Relaxed point defects in HgSrS2 (R-3m)

Each is one defect in a periodic cell, named by the atoms that it adds and removes. Nearby atoms may have rearranged, and its site needn't be the most stable one. Unless it was free, the lattice is the bulk crystal's, which may come from another functional.

One S vacancy (Hg12S23Sr12, charge -2), relaxed in r2SCAN:
47
Lattice="-9.1568 2.6433 -7.469 -2.2892 -9.2516 -7.469 -11.4459 1.3217 7.469" pbc="T T T"
Hg -11.408 -6.581 -14.243
Sr -11.44 -3.946 -11.146
S -13.711 -5.293 -9.856
S -18.313 -5.321 -9.773
S -9.222 -5.326 -9.81
S -11.443 -1.288 -9.815
Hg -12.89 -5.763 -7.534
Hg -18.285 -5.349 -7.462
Hg -11.463 -1.278 -7.503
Hg -9.952 -5.747 -7.438
S -13.773 -5.243 -5.272
S -9.112 -5.261 -5.176
S -4.544 -5.306 -5.19
S -16.072 -1.349 -5.173
S -11.447 -1.263 -5.192
S -6.866 -1.284 -5.19
S -18.277 -5.348 -5.148
Sr -11.539 -6.661 -3.781
Sr -6.889 -6.617 -3.752
Sr -13.742 -2.711 -3.832
Sr -9.175 -2.658 -3.753
Sr -4.583 -2.647 -3.788
Sr -16.088 1.35 -3.834
Sr -15.826 -6.643 -3.684
Sr -18.406 -2.696 -3.732
Sr -6.847 1.317 -3.678
Sr -11.468 1.31 -3.639
S -13.796 -0.034 -2.356
S -9.151 0.025 -2.389
S -6.86 -3.959 -2.328
S -16.056 -3.946 -2.342
S -11.475 -3.946 -2.302
S -18.314 -0.035 -2.341
S -4.548 -0.015 -2.346
Hg -9.147 0.969 -0.067
Hg -16.017 -3.96 -0.034
Hg -6.876 -3.97 -0.014
Hg -11.485 -3.91 0.009
Hg -18.306 0.005 -0.033
Hg -13.759 -0.013 -0.042
Hg -4.549 -0.037 -0.034
S -9.139 -0.053 2.197
S -11.481 -3.901 2.323
S -13.747 -0.006 2.268
S -4.529 -0.03 2.276
Sr -11.378 -1.13 3.786
S -11.423 1.337 5.387

One S vacancy (Hg12S23Sr12, charge -1, atomic moments summing to 0.5 μB), relaxed in r2SCAN:
47
Lattice="-9.1568 2.6433 -7.469 -2.2892 -9.2516 -7.469 -11.4459 1.3217 7.469" pbc="T T T"
Hg -11.415 -6.589 -14.187
Sr -11.439 -3.923 -11.218
S -13.653 -5.334 -9.873
S -9.278 -5.356 -9.815
S -11.456 -1.302 -9.834
S -18.267 -5.346 -9.747
Hg -13.126 -5.655 -7.538
Hg -9.72 -5.609 -7.46
Hg -11.456 -1.292 -7.524
Hg -18.246 -5.352 -7.437
S -13.652 -5.323 -5.223
S -4.57 -5.317 -5.204
S -16.068 -1.347 -5.198
S -11.438 -1.289 -5.212
S -6.891 -1.299 -5.204
S -18.241 -5.326 -5.125
S -9.229 -5.328 -5.144
Sr -6.889 -6.627 -3.76
Sr -13.741 -2.699 -3.839
Sr -9.185 -2.652 -3.76
Sr -4.589 -2.649 -3.808
Sr -16.076 1.345 -3.84
Sr -15.834 -6.671 -3.659
Sr -18.376 -2.679 -3.719
Sr -11.495 1.294 -3.72
Sr -6.826 1.308 -3.749
Sr -11.534 -6.659 -3.564
S -16.037 -3.96 -2.357
S -6.882 -3.972 -2.357
S -18.315 -0.012 -2.357
S -13.789 -0.031 -2.377
S -4.565 -0.019 -2.365
S -9.157 0.097 -2.405
S -11.473 -3.894 -2.278
Hg -13.749 -0.008 -0.061
Hg -4.556 -0.025 -0.055
Hg -9.174 0.709 -0.07
Hg -16.003 -3.983 -0.049
Hg -6.898 -3.981 -0.041
Hg -11.468 -3.876 0.033
Hg -18.318 0.029 -0.049
S -9.149 0.091 2.245
S -11.444 -3.883 2.345
S -13.741 -0.004 2.251
S -4.547 -0.009 2.257
Sr -11.406 -1.125 3.81
S -11.454 1.317 5.463

One Sr vacancy (Hg12S24Sr11, charge -2), relaxed in r2SCAN:
47
Lattice="-9.1568 2.6433 -7.469 -2.2892 -9.2516 -7.469 -11.4459 1.3217 7.469" pbc="T T T"
S -11.48 -6.633 -12.576
Sr -11.43 -3.996 -11.207
S -13.736 -5.286 -9.818
S -9.119 -5.27 -9.838
S -11.483 -1.369 -9.789
S -18.169 -5.343 -9.726
Hg -13.882 -5.228 -7.503
Hg -8.982 -5.19 -7.526
Hg -15.989 -1.308 -7.451
Hg -11.464 -1.32 -7.482
Hg -18.164 -5.355 -7.441
Hg -9.329 2.537 -7.419
S -4.521 -5.276 -5.156
S -13.875 -5.24 -5.218
S -8.942 -5.168 -5.247
S -11.431 -1.29 -5.177
S -6.826 -1.284 -5.155
S -18.311 -5.296 -5.127
S -15.948 -1.284 -5.143
Sr -18.284 -2.631 -3.802
Sr -15.995 -6.617 -3.732
Sr -6.895 -6.607 -3.744
Sr -13.683 -2.732 -3.737
Sr -9.166 -2.675 -3.744
Sr -4.577 -2.648 -3.737
Sr -11.472 1.302 -3.675
Sr -6.882 1.344 -3.739
Sr -16.07 1.401 -3.737
S -16.059 -3.963 -2.299
S -6.852 -3.961 -2.293
S -11.417 -3.824 -2.256
S -18.325 -0.04 -2.298
S -13.806 -0.047 -2.331
S -9.152 -0.009 -2.349
S -4.635 -0.019 -2.32
Hg -16.02 -3.947 0.006
Hg -11.425 -3.812 0.028
Hg -9.173 -0.163 -0.034
Hg -18.293 -0.013 0.007
Hg -13.768 -0.023 -0.023
Hg -4.582 -0.026 -0.013
S -11.449 -3.966 2.342
S -9.18 -0.151 2.25
S -13.75 -0.013 2.288
S -4.541 -0.01 2.292
Sr -11.433 -1.299 3.735
S -11.658 1.193 5.24

One Sr vacancy (Hg12S24Sr11, charge -1, atomic moments summing to 0.7 μB), relaxed in r2SCAN:
47
Lattice="-9.1568 2.6433 -7.469 -2.2892 -9.2516 -7.469 -11.4459 1.3217 7.469" pbc="T T T"
S -11.491 -6.636 -12.558
Sr -11.43 -3.992 -11.205
S -9.108 -5.266 -9.856
S -13.758 -5.288 -9.797
S -11.498 -1.375 -9.772
S -18.15 -5.342 -9.747
Hg -18.182 -5.346 -7.457
Hg -13.868 -5.239 -7.488
Hg -8.986 -5.193 -7.543
Hg -11.476 -1.329 -7.465
Hg -9.325 2.54 -7.402
S -9.024 -5.212 -5.255
S -4.504 -5.269 -5.172
S -13.893 -5.243 -5.198
S -15.947 -1.287 -5.171
S -11.423 -1.296 -5.161
S -6.811 -1.276 -5.172
S -18.289 -5.294 -5.148
Sr -6.877 -6.574 -3.797
Sr -9.129 -2.674 -3.794
Sr -18.27 -2.623 -3.809
Sr -16.013 -6.65 -3.677
Sr -13.701 -2.699 -3.734
Sr -4.577 -2.648 -3.738
Sr -11.487 1.293 -3.668
Sr -6.881 1.341 -3.738
Sr -16.053 1.367 -3.741
S -16.058 -3.973 -2.314
S -6.859 -3.966 -2.318
S -11.404 -3.816 -2.277
S -18.333 -0.033 -2.314
S -13.807 -0.045 -2.304
S -9.163 -0.027 -2.329
S -4.65 -0.027 -2.304
Hg -6.836 -3.954 -0.01
Hg -16.004 -3.945 -0.01
Hg -11.425 -3.832 0.013
Hg -9.174 -0.148 -0.02
Hg -18.281 -0.002 -0.01
Hg -13.764 -0.019 0.003
Hg -4.598 -0.028 0.003
S -11.437 -3.947 2.323
S -9.193 -0.163 2.27
S -13.741 -0.007 2.312
S -4.543 0.002 2.307
Sr -11.47 -1.299 3.788
S -11.576 1.239 5.249

One Hg vacancy (Hg11S24Sr12, charge -2), relaxed in r2SCAN:
47
Lattice="-9.1568 2.6433 -7.469 -2.2892 -9.2516 -7.469 -11.4459 1.3217 7.469" pbc="T T T"
S -11.417 -6.591 -12.653
Sr -11.432 -4.107 -11.321
S -18.317 -5.287 -9.765
S -13.799 -5.244 -9.773
S -11.473 -1.398 -9.798
S -9.108 -5.258 -9.73
Hg -18.312 -5.288 -7.45
Hg -13.793 -5.185 -7.47
Hg -11.445 -1.32 -7.491
Hg -9.11 -5.261 -7.426
S -4.601 -5.262 -5.159
S -13.739 -5.209 -5.167
S -6.859 -1.352 -5.161
S -16.004 -1.311 -5.161
S -11.442 -1.317 -5.176
S -18.229 -5.304 -5.143
S -9.211 -5.32 -5.119
Sr -11.28 1.418 -3.857
Sr -6.984 1.406 -3.853
Sr -6.892 -6.616 -3.755
Sr -18.321 -2.651 -3.756
Sr -9.176 -2.662 -3.757
Sr -13.714 -2.625 -3.715
Sr -4.569 -2.637 -3.715
Sr -15.998 1.329 -3.715
Sr -15.905 -6.693 -3.62
Sr -11.609 -6.705 -3.618
S -13.677 0.033 -2.353
S -11.448 -3.97 -2.297
S -6.887 -3.976 -2.309
S -16.031 -3.936 -2.311
S -9.151 -0.078 -2.306
S -18.289 -0.025 -2.312
S -4.659 0.017 -2.329
Hg -16.029 -3.955 -0.001
Hg -11.444 -3.969 0.018
Hg -6.867 -3.965 -0.001
Hg -9.097 -0.102 -0.004
Hg -18.308 -0.01 -0.002
Hg -13.779 -0.026 -0.047
Hg -4.578 0.001 -0.022
S -11.415 -3.889 2.325
S -13.783 -0.03 2.258
S -9.089 -0.044 2.299
S -4.573 0.001 2.293
Sr -11.457 -1.181 3.846
S -11.472 1.303 5.177

One Hg vacancy (Hg11S24Sr12, charge -1, atomic moments summing to 0.6 μB), relaxed in r2SCAN:
47
Lattice="-9.1568 2.6433 -7.469 -2.2892 -9.2516 -7.469 -11.4459 1.3217 7.469" pbc="T T T"
S -11.444 -6.607 -12.686
Sr -11.436 -4.039 -11.295
S -18.31 -5.29 -9.775
S -13.75 -5.268 -9.778
S -9.144 -5.28 -9.765
S -11.47 -1.373 -9.788
Hg -18.31 -5.285 -7.462
Hg -9.139 -5.279 -7.457
Hg -13.757 -5.247 -7.47
Hg -11.449 -1.322 -7.479
S -18.256 -5.293 -5.153
S -13.741 -5.264 -5.162
S -4.587 -5.267 -5.161
S -16.007 -1.313 -5.162
S -11.443 -1.325 -5.167
S -6.856 -1.34 -5.162
S -9.182 -5.303 -5.146
Sr -11.368 1.367 -3.814
Sr -6.928 1.367 -3.827
Sr -11.521 -6.653 -3.659
Sr -6.873 -6.612 -3.746
Sr -18.317 -2.648 -3.748
Sr -13.727 -2.639 -3.725
Sr -9.163 -2.648 -3.747
Sr -4.573 -2.64 -3.724
Sr -16.017 1.326 -3.726
Sr -15.963 -6.653 -3.646
S -11.447 -3.962 -2.306
S -6.883 -3.974 -2.31
S -16.034 -3.948 -2.31
S -18.302 -0.021 -2.311
S -13.707 0.017 -2.326
S -9.149 -0.023 -2.311
S -4.635 0.006 -2.319
Hg -16.027 -3.958 -0.001
Hg -11.441 -3.966 0.006
Hg -6.867 -3.965 -0.001
Hg -18.309 -0.008 -0.002
Hg -13.749 -0.008 -0.015
Hg -9.133 -0.04 -0.003
Hg -4.581 -0.002 -0.01
S -11.42 -3.915 2.315
S -13.745 -0.007 2.293
S -9.14 -0.019 2.305
S -4.58 0.004 2.302
Sr -11.453 -1.25 3.821
S -11.446 1.319 5.214

One interstitial S atom (Hg12S25Sr12, charge -2), relaxed in r2SCAN:
49
Lattice="-9.1568 2.6433 -7.469 -2.2892 -9.2516 -7.469 -11.4459 1.3217 7.469" pbc="T T T"
S -11.366 -6.566 -12.568
Sr -11.435 -3.95 -11.137
S -11.538 -1.272 -9.823
S -18.347 -5.32 -9.739
S -13.728 -5.326 -9.725
S -9.134 -5.277 -9.706
Hg -11.48 -1.309 -7.512
Hg -13.713 -5.354 -7.417
Hg -22.825 -5.252 -7.406
Hg -18.346 -5.315 -7.427
Hg -9.129 -5.273 -7.398
S -16.023 -1.323 -5.214
S -11.487 -1.342 -5.196
S -4.575 -5.642 -5.114
S -18.315 -5.252 -5.122
S -9.156 -5.288 -5.091
S -13.694 -5.243 -5.113
S -7.169 -1.147 -5.112
Sr -4.59 -2.654 -4.209
Sr -11.414 1.337 -3.799
Sr -6.865 -6.659 -3.696
Sr -16.017 -6.623 -3.702
Sr -11.466 -6.623 -3.697
Sr -13.789 -2.602 -3.652
Sr -9.197 -2.62 -3.696
Sr -16.013 1.251 -3.651
Sr -6.847 1.318 -3.666
Sr -18.254 -2.611 -3.633
S -16.022 -4.073 -2.357
S -6.852 -3.959 -2.368
S -4.578 -0.11 -2.353
S -18.403 0.054 -2.355
S -13.602 0.074 -2.395
S -11.49 -3.981 -2.271
S -9.185 0.022 -2.256
Hg -6.848 -3.956 -0.06
Hg -11.484 -3.982 0.041
Hg -16.021 -3.901 0.01
Hg -18.253 -0.033 0.011
Hg -13.763 -0.017 -0.033
Hg -4.582 -0.04 -0.043
Hg -9.201 0.047 0.052
S -16.009 -1.316 0.336
S -11.413 -3.987 2.346
S -4.614 -0.031 2.273
S -13.426 0.177 2.309
S -9.096 0.009 2.356
Sr -11.453 -1.311 3.766
S -11.437 1.325 5.228

One interstitial S atom (Hg12S25Sr12, charge -1, atomic moments summing to 0.6 μB), loosely relaxed in r2SCAN:
49
Lattice="-9.1568 2.6433 -7.469 -2.2892 -9.2516 -7.469 -11.4459 1.3217 7.469" pbc="T T T"
S -11.344 -6.553 -12.612
Sr -11.444 -3.951 -11.145
S -11.519 -1.268 -9.825
S -18.366 -5.345 -9.739
S -13.738 -5.321 -9.74
S -9.152 -5.287 -9.723
Hg -11.473 -1.304 -7.514
Hg -22.851 -5.267 -7.449
Hg -18.336 -5.326 -7.43
Hg -13.729 -5.342 -7.432
Hg -9.154 -5.288 -7.415
S -16.039 -1.332 -5.193
S -11.48 -1.329 -5.203
S -4.616 -5.576 -5.098
S -18.308 -5.273 -5.124
S -13.716 -5.271 -5.124
S -9.167 -5.296 -5.107
S -7.135 -1.215 -5.098
Sr -4.65 -2.688 -4.005
Sr -11.38 1.356 -3.834
Sr -6.902 -6.677 -3.691
Sr -16.027 -6.591 -3.695
Sr -11.465 -6.622 -3.701
Sr -18.29 -2.633 -3.675
Sr -13.775 -2.615 -3.706
Sr -9.232 -2.644 -3.691
Sr -16.017 1.27 -3.707
Sr -6.852 1.311 -3.675
S -4.565 -0.095 -2.357
S -13.593 0.08 -2.445
S -16.032 -3.997 -2.301
S -11.521 -3.985 -2.27
S -6.905 -3.989 -2.343
S -18.342 0.005 -2.301
S -9.185 0.009 -2.271
Hg -13.601 0.076 -0.116
Hg -11.488 -3.969 0.04
Hg -6.881 -3.974 -0.036
Hg -15.993 -3.901 0.045
Hg -18.242 -0.008 0.045
Hg -9.2 0.029 0.037
Hg -4.573 -0.037 -0.046
S -15.798 -1.191 0.532
S -13.511 0.125 2.241
S -11.428 -3.971 2.346
S -9.132 0.006 2.345
S -4.598 -0.03 2.266
Sr -11.43 -1.338 3.775
S -11.466 1.307 5.182

One interstitial Sr atom (Hg12S24Sr13, charge +2), relaxed in r2SCAN:
49
Lattice="-9.1568 2.6433 -7.469 -2.2892 -9.2516 -7.469 -11.4459 1.3217 7.469" pbc="T T T"
S -11.426 -6.598 -12.591
Sr -11.457 -3.981 -11.154
S -18.385 -5.371 -9.692
S -13.689 -5.326 -9.715
S -9.199 -5.311 -9.686
S -11.372 -1.36 -9.734
Hg -9.585 -5.535 -7.427
Hg -18.354 -5.324 -7.386
Hg -13.671 -5.315 -7.408
Hg -11.382 -1.339 -7.427
Hg -9.177 2.631 -7.427
Sr -6.903 -3.987 -6.492
S -4.628 -5.247 -5.206
S -6.855 -1.385 -5.206
S -16.027 -1.322 -5.248
S -18.328 -5.305 -5.082
S -13.658 -5.285 -5.109
S -9.122 -5.267 -5.134
S -11.381 -1.323 -5.123
Sr -15.99 -6.621 -3.767
Sr -18.299 -2.636 -3.811
Sr -13.73 -2.612 -3.787
Sr -15.993 1.312 -3.787
Sr -11.447 1.32 -3.722
Sr -6.885 1.32 -3.685
Sr -11.485 -6.63 -3.589
Sr -6.889 -6.762 -3.464
Sr -9.3 -2.586 -3.464
Sr -4.428 -2.558 -3.519
S -6.859 -3.96 -2.419
S -15.991 -3.977 -2.306
S -18.305 0.033 -2.306
S -13.755 -0.012 -2.324
S -4.574 0.081 -2.266
S -11.556 -3.984 -2.223
S -9.167 0.06 -2.246
Hg -6.866 -3.963 -0.09
Hg -15.646 -4.154 -0.041
Hg -13.752 -0.011 -0.018
Hg -4.56 0.064 0.041
Hg -18.285 0.421 -0.041
Hg -11.498 -3.982 0.083
Hg -9.151 0.069 0.062
S -13.745 -0.008 2.294
S -4.546 0.058 2.345
S -11.468 -3.97 2.388
S -9.116 0.065 2.361
Sr -11.438 -1.286 3.704
S -11.5 1.291 5.206

One interstitial Sr atom (Hg12S24Sr13, charge +1, atomic moments summing to 0.6 μB), relaxed in r2SCAN:
49
Lattice="-9.1568 2.6433 -7.469 -2.2892 -9.2516 -7.469 -11.4459 1.3217 7.469" pbc="T T T"
S -11.342 -6.55 -12.545
Sr -11.347 -3.98 -11.02
S -11.415 -1.288 -9.756
S -18.338 -5.366 -9.683
S -13.683 -5.29 -9.731
S -8.977 -5.184 -9.366
Hg -18.311 -5.338 -7.38
Hg -13.529 -5.343 -7.413
Hg -22.819 -5.245 -7.386
Hg -11.407 -1.297 -7.446
Hg -10.422 -6.016 -7.32
Sr -7.361 -4.258 -7.035
S -4.734 -5.254 -5.241
S -6.915 -1.489 -5.25
S -16.008 -1.315 -5.175
S -18.293 -5.318 -5.074
S -13.657 -5.275 -5.099
S -9.123 -5.272 -5.133
S -11.372 -1.299 -5.138
Sr -18.314 -2.638 -3.821
Sr -13.699 -2.603 -3.769
Sr -15.967 1.331 -3.773
Sr -15.957 -6.618 -3.728
Sr -4.523 -2.613 -3.696
Sr -11.393 1.35 -3.727
Sr -11.403 -6.586 -3.632
Sr -6.829 1.417 -3.55
Sr -6.901 -6.671 -3.542
Sr -9.226 -2.644 -3.548
S -15.991 -3.944 -2.325
S -6.835 -3.946 -2.327
S -18.282 0.03 -2.334
S -13.704 0.016 -2.322
S -9.131 0.044 -2.266
S -4.535 0.008 -2.288
S -11.523 -3.95 -2.216
Hg -15.719 -4.069 -0.042
Hg -6.827 -3.944 -0.014
Hg -13.703 0.02 -0.015
Hg -4.536 0.021 0.023
Hg -18.254 0.308 -0.05
Hg -11.489 -3.935 0.087
Hg -9.1 0.205 0.053
S -13.72 0.015 2.297
S -4.518 0.054 2.331
S -11.468 -3.925 2.394
S -9.106 0.059 2.367
Sr -11.425 -1.251 3.738
S -11.426 1.337 5.245

One interstitial Hg atom (Hg13S24Sr12, charge +2), relaxed in r2SCAN:
49
Lattice="-9.1568 2.6433 -7.469 -2.2892 -9.2516 -7.469 -11.4459 1.3217 7.469" pbc="T T T"
S -11.429 -6.599 -12.61
Sr -11.432 -3.989 -11.166
S -9.156 -5.288 -9.817
S -18.411 -5.357 -9.745
S -13.666 -5.321 -9.735
S -11.357 -1.382 -9.743
Hg -9.181 -5.303 -7.532
Hg -18.374 -5.344 -7.439
Hg -13.663 -5.308 -7.426
Hg -11.377 -1.349 -7.435
Hg -9.183 2.629 -7.446
Hg -6.861 -3.967 -5.374
S -9.034 -5.218 -5.195
S -4.683 -5.209 -5.236
S -6.852 -1.457 -5.237
S -16.009 -1.315 -5.242
S -18.338 -5.341 -5.141
S -13.66 -5.272 -5.128
S -11.401 -1.312 -5.133
Sr -18.319 -2.646 -3.858
Sr -15.999 -6.601 -3.786
Sr -13.74 -2.61 -3.778
Sr -15.997 1.299 -3.779
Sr -11.442 1.324 -3.734
Sr -6.881 1.343 -3.698
Sr -11.54 -6.665 -3.602
Sr -6.884 -6.811 -3.461
Sr -9.339 -2.558 -3.466
Sr -4.377 -2.526 -3.49
S -16.039 -3.953 -2.394
S -6.861 -3.962 -2.4
S -18.313 -0.017 -2.396
S -11.552 -4.016 -2.278
S -13.74 -0.004 -2.32
S -9.152 0.074 -2.268
S -4.585 0.108 -2.273
Hg -16.003 -3.961 -0.112
Hg -6.848 -3.955 -0.071
Hg -18.301 0.013 -0.113
Hg -11.523 -3.989 0.028
Hg -13.755 -0.009 -0.015
Hg -9.138 0.069 0.041
Hg -4.568 0.077 0.035
S -11.505 -3.957 2.327
S -13.736 0.002 2.296
S -4.548 0.036 2.338
S -9.106 0.054 2.339
Sr -11.429 -1.301 3.683
S -11.532 1.274 5.187

One interstitial Hg atom (Hg13S24Sr12, charge +1, atomic moments summing to 0.6 μB), relaxed in r2SCAN:
49
Lattice="-9.1568 2.6433 -7.469 -2.2892 -9.2516 -7.469 -11.4459 1.3217 7.469" pbc="T T T"
S -11.436 -6.603 -12.597
Sr -11.436 -3.984 -11.157
S -9.185 -5.303 -9.772
S -18.356 -5.325 -9.735
S -13.712 -5.307 -9.736
S -11.412 -1.353 -9.748
Hg -9.247 -5.338 -7.472
Hg -18.339 -5.313 -7.426
Hg -13.696 -5.308 -7.427
Hg -11.409 -1.328 -7.439
Hg -9.179 2.63 -7.434
Hg -6.867 -3.964 -6.122
S -4.612 -5.259 -5.162
S -6.861 -1.365 -5.162
S -16.013 -1.316 -5.195
S -18.326 -5.302 -5.122
S -13.689 -5.29 -5.124
S -9.128 -5.269 -5.124
S -11.404 -1.309 -5.134
Sr -16.013 -6.618 -3.752
Sr -13.725 -2.627 -3.76
Sr -16.003 1.32 -3.76
Sr -18.302 -2.638 -3.742
Sr -11.446 1.322 -3.711
Sr -6.879 1.338 -3.687
Sr -6.876 -6.699 -3.572
Sr -11.498 -6.64 -3.624
Sr -9.241 -2.605 -3.572
Sr -4.485 -2.59 -3.595
S -6.864 -3.962 -2.351
S -15.988 -3.987 -2.344
S -11.5 -3.986 -2.267
S -18.312 0.04 -2.344
S -13.749 -0.009 -2.312
S -9.163 0.031 -2.267
S -4.588 0.044 -2.279
Hg -15.935 -4.012 -0.047
Hg -11.481 -3.976 0.042
Hg -6.857 -3.959 -0.033
Hg -13.75 -0.009 -0.005
Hg -9.155 0.042 0.042
Hg -4.566 0.036 0.03
Hg -18.309 0.101 -0.047
S -11.463 -3.969 2.347
S -13.739 -0.004 2.305
S -9.134 0.039 2.345
S -4.546 0.032 2.335
Sr -11.447 -1.309 3.717
S -11.5 1.29 5.196

S in place of one Sr atom (Hg12S25Sr11, charge -2), relaxed in r2SCAN:
48
Lattice="-9.1568 2.6433 -7.469 -2.2892 -9.2516 -7.469 -11.4459 1.3217 7.469" pbc="T T T"
S -11.425 -6.602 -12.39
Sr -11.261 -3.897 -11.242
S -13.489 -5.302 -9.931
S -8.991 -5.234 -9.897
S -11.444 -1.359 -9.82
S -17.699 -5.416 -9.631
Hg -14.02 -5.033 -7.709
Hg -8.81 -5.155 -7.597
Hg -15.916 -1.275 -7.47
Hg -11.403 -1.306 -7.514
Hg -17.97 -5.345 -7.365
Hg -9.751 2.321 -7.09
S -14.451 -4.811 -5.488
S -8.686 -5.153 -5.321
S -4.351 -5.232 -5.211
S -11.328 -1.284 -5.208
S -6.783 -1.265 -5.187
S -15.901 -1.118 -5.167
S -18.388 -5.24 -5.096
Sr -16.012 -6.576 -3.799
Sr -6.66 -6.619 -3.823
Sr -9.078 -2.719 -3.781
Sr -18.171 -2.561 -3.841
Sr -13.657 -2.634 -3.788
Sr -4.553 -2.645 -3.751
Sr -16.005 1.494 -3.752
Sr -6.837 1.321 -3.704
Sr -11.417 1.242 -3.583
S -13.323 -7.615 -2.895
S -9.068 -0.095 -2.377
S -6.78 -4.018 -2.312
S -15.975 -3.942 -2.342
S -11.395 -3.714 -2.301
S -13.803 -0.031 -2.337
S -4.662 -0.033 -2.33
S -18.277 0.051 -2.33
Hg -9.036 -0.206 -0.067
Hg -15.909 -3.902 -0.043
Hg -11.353 -3.723 -0.016
Hg -4.532 -0.052 -0.029
Hg -18.242 0.03 -0.025
Hg -13.774 -0.008 -0.032
S -9.073 -0.035 2.206
S -11.314 -3.861 2.296
S -13.765 0 2.272
S -4.4 -0.041 2.272
Sr -11.353 -1.186 3.664
S -12.578 0.732 5.605

S in place of one Sr atom (Hg12S25Sr11, charge -4), loosely relaxed in r2SCAN:
48
Lattice="-9.1568 2.6433 -7.469 -2.2892 -9.2516 -7.469 -11.4459 1.3217 7.469" pbc="T T T"
S -11.393 -6.77 -12.725
Sr -11.442 -4.099 -11.461
S -13.609 -5.355 -9.86
S -9.084 -5.219 -9.904
S -11.472 -1.621 -9.857
S -17.88 -5.289 -9.676
Hg -13.911 -5.184 -7.573
Hg -8.88 -5.166 -7.599
Hg -11.36 -1.371 -7.563
Hg -4.41 -5.945 -7.517
Hg -17.991 -5.33 -7.385
Hg -3.649 -8.501 -7.141
S -8.814 -5.176 -5.31
S -14.136 -5.056 -5.307
S -4.46 -5.091 -5.196
S -11.363 -1.341 -5.244
S -6.709 -1.29 -5.188
S -15.926 -1.165 -5.172
S -18.203 -5.314 -5.082
Sr -6.876 1.392 -3.858
Sr -6.66 -6.539 -3.819
Sr -9.059 -2.661 -3.828
Sr -18.19 -2.621 -3.797
Sr -11.334 1.295 -3.799
Sr -13.69 -2.644 -3.749
Sr -4.403 -2.587 -3.724
Sr -15.987 1.493 -3.73
Sr -15.878 -6.615 -3.412
S -9.065 -0.032 -2.408
S -13.709 0.052 -2.369
S -6.762 -3.91 -2.322
S -15.993 -3.751 -2.312
S -11.348 -3.601 -2.269
S -18.24 0.025 -2.335
S -4.772 0.053 -2.338
S -1.262 -1.056 -1.691
Hg -9.071 -0.235 -0.103
Hg -13.691 0.063 -0.052
Hg -6.786 -3.852 -0.012
Hg -11.353 -3.738 0.016
Hg -18.204 0.01 -0.027
Hg -4.421 0.121 -0.042
S -9.115 -0.21 2.181
S -11.364 -3.963 2.318
S -4.471 0.023 2.292
S -13.652 0.1 2.26
Sr -11.408 -1.269 3.75
S -11.095 1.409 5.081

S in place of one Sr atom (Hg12S25Sr11, charge -1, atomic moments summing to 0.6 μB), loosely relaxed in r2SCAN:
48
Lattice="-9.1568 2.6433 -7.469 -2.2892 -9.2516 -7.469 -11.4459 1.3217 7.469" pbc="T T T"
S -11.435 -6.585 -12.449
Sr -11.281 -3.874 -11.214
S -13.525 -5.269 -9.926
S -9.03 -5.224 -9.842
S -11.402 -1.256 -9.808
S -17.719 -5.488 -9.615
Hg -13.892 -5.151 -7.658
Hg -8.869 -5.131 -7.537
Hg -11.372 -1.274 -7.497
Hg -18.047 -5.349 -7.365
Hg -15.938 -1.29 -7.444
Hg -9.355 2.482 -7.246
S -14.169 -5.051 -5.392
S -8.781 -5.128 -5.261
S -4.388 -5.247 -5.201
S -11.351 -1.276 -5.191
S -18.472 -5.193 -5.1
S -15.911 -1.212 -5.137
S -6.829 -1.232 -5.144
Sr -16.151 -6.565 -3.919
Sr -6.733 -6.586 -3.793
Sr -13.637 -2.696 -3.774
Sr -4.587 -2.652 -3.758
Sr -18.193 -2.569 -3.752
Sr -9.123 -2.691 -3.722
Sr -16.002 1.407 -3.701
Sr -11.471 1.289 -3.645
Sr -6.872 1.329 -3.618
S -13.145 -7.435 -3.324
S -11.405 -3.953 -2.357
S -15.963 -4.017 -2.342
S -6.806 -3.981 -2.285
S -13.775 -0.09 -2.347
S -9.166 -0.034 -2.266
S -4.586 -0.039 -2.317
S -18.349 0.082 -2.297
Hg -11.359 -3.859 -0.076
Hg -15.918 -3.953 -0.037
Hg -13.767 -0.031 -0.047
Hg -9.172 -0.003 0.045
Hg -4.539 -0.032 -0.01
Hg -18.316 0.067 0.016
S -11.306 -3.943 2.244
S -13.779 -0.014 2.26
S -4.504 -0.007 2.29
S -9.1 0.057 2.346
Sr -11.408 -1.332 3.538
S -12.17 0.942 5.402

S in place of one Sr atom (Hg12S25Sr11, charge -3, atomic moments summing to 0.6 μB), loosely relaxed in r2SCAN:
48
Lattice="-9.1568 2.6433 -7.469 -2.2892 -9.2516 -7.469 -11.4459 1.3217 7.469" pbc="T T T"
S -11.424 -6.625 -12.679
Sr -11.353 -4.061 -11.284
S -13.627 -5.312 -9.862
S -9.008 -5.249 -9.866
S -11.461 -1.476 -9.823
S -17.949 -5.351 -9.715
Hg -8.833 -5.174 -7.564
Hg -13.92 -5.143 -7.579
Hg -4.446 -5.564 -7.464
Hg -15.918 -1.282 -7.461
Hg -11.386 -1.33 -7.519
Hg -18.034 -5.346 -7.429
Hg -3.738 -8.425 -7.065
S -14.055 -5.07 -5.309
S -8.776 -5.144 -5.282
S -11.356 -1.313 -5.209
S -6.738 -1.274 -5.189
S -15.879 -1.233 -5.153
S -18.223 -5.303 -5.124
S -4.419 -5.21 -5.141
Sr -6.888 1.408 -3.872
Sr -6.731 -6.595 -3.779
Sr -9.066 -2.653 -3.788
Sr -18.156 -2.646 -3.79
Sr -11.349 1.325 -3.766
Sr -15.999 1.439 -3.767
Sr -15.905 -6.696 -3.676
Sr -13.63 -2.681 -3.734
Sr -4.492 -2.607 -3.725
S -13.72 0.016 -2.388
S -9.068 0.001 -2.424
S -4.765 0.034 -2.377
S -15.942 -3.984 -2.321
S -6.779 -3.959 -2.304
S -18.239 -0.014 -2.332
S -11.328 -3.635 -2.222
Hg -9.085 -0.224 -0.122
Hg -13.71 -0.022 -0.079
Hg -4.498 0.084 -0.076
Hg -18.213 0.002 -0.026
Hg -11.325 -3.756 0.062
S -9.126 -0.259 2.161
S -13.698 -0.048 2.23
S -4.478 0.008 2.253
S -11.332 -3.977 2.365
Sr -11.395 -1.284 3.747
S -11.033 1.457 4.849
S -12.657 0.585 5.765
